Trigonal CaP2GeO6 from first principles

This crystal was modelled from CaB2GeO6 (R-3; itself a constructed crystal) by replacing B by P.

VASP relaxed the cell in r2SCAN, with PBE PAW potentials (O, P, Ca_sv, Ge_d), a 520 eV cutoff, Gaussian smearing of 0.02 eV. A copy was also relaxed with PBEsol (VASP) and the machine-learned potential MACE-MPA-0.

Computing times, on virtual CPUs of a shared Intel Xeon server
Method | k-points | One run
r2SCAN (VASP) | 7×7×7 | 6.5 min on 1 CPU
PBEsol (VASP) | 7×7×7 | 2.8 min on 1 CPU
SCAN (VASP) | 7×7×7 | 8.5 min on 1 CPU
HSE06 (VASP) | 3×3×3 | 3 min on 16 CPUs
MACE-MPA-0 | n/a | under 1 s on 1 CPU
One run is the wall time to compute the 10-atom cell from scratch, at fixed geometry with those k-points, plus any analysis of its bands, orbitals and charges, which differs between methods. Semilocal runs correct the energies, forces and stresses of HSE06 (VASP) for a coarse k-mesh, and a single run's time leaves them out.

A machine-learned potential finds that this structure, once disturbed, distorts and gains at least 295 meV per atom. The formation energy's elemental references include orthorhombic P. A review of the runs doubts the bulk modulus, shear modulus, band gap, volume per atom and formation energy, as the cell's symmetry or starting geometry may have kept it from a lower structure.

The crystal is trigonal (R-3). Its primitive cell in fractional coordinates:
a, b, c = 5.31, 5.31, 6.391 Å; α, β, γ = 114.55°, 90°, 120°
P 0.2282 0.4564 0.6846
P 0.7718 0.5436 0.3154
O 0.2755 0.7982 0.7653
O 0.7245 0.2018 0.2347
O 0.9671 0.2426 0.7653
O 0.0329 0.7574 0.2347
O 0.5227 0.4898 0.7653
O 0.4773 0.5102 0.2347
Ca 0 0 0
Ge 0.5 0 0.5

At 0 K, PBEsol finds it unstable, with imaginary vibration at the zone centre (down to 154i cm⁻¹).

Property | r2SCAN | PBEsol | MACE-MPA-0
Formation energy (eV/atom) | −1.925 | −1.873 | −1.999
Volume per atom (Å³) | 13.69 | 13.38 | 14.11
Bulk modulus (GPa) | 68 | 68 | n/a
Shear modulus (GPa) | 22 | 25 | n/a
Debye temperature from elasticity (K) | 362 | 381 | n/a
Highest TO phonon at Γ (cm⁻¹) | n/a | 952 | 922

It has no band gap in r2SCAN. It has none in HSE06 either.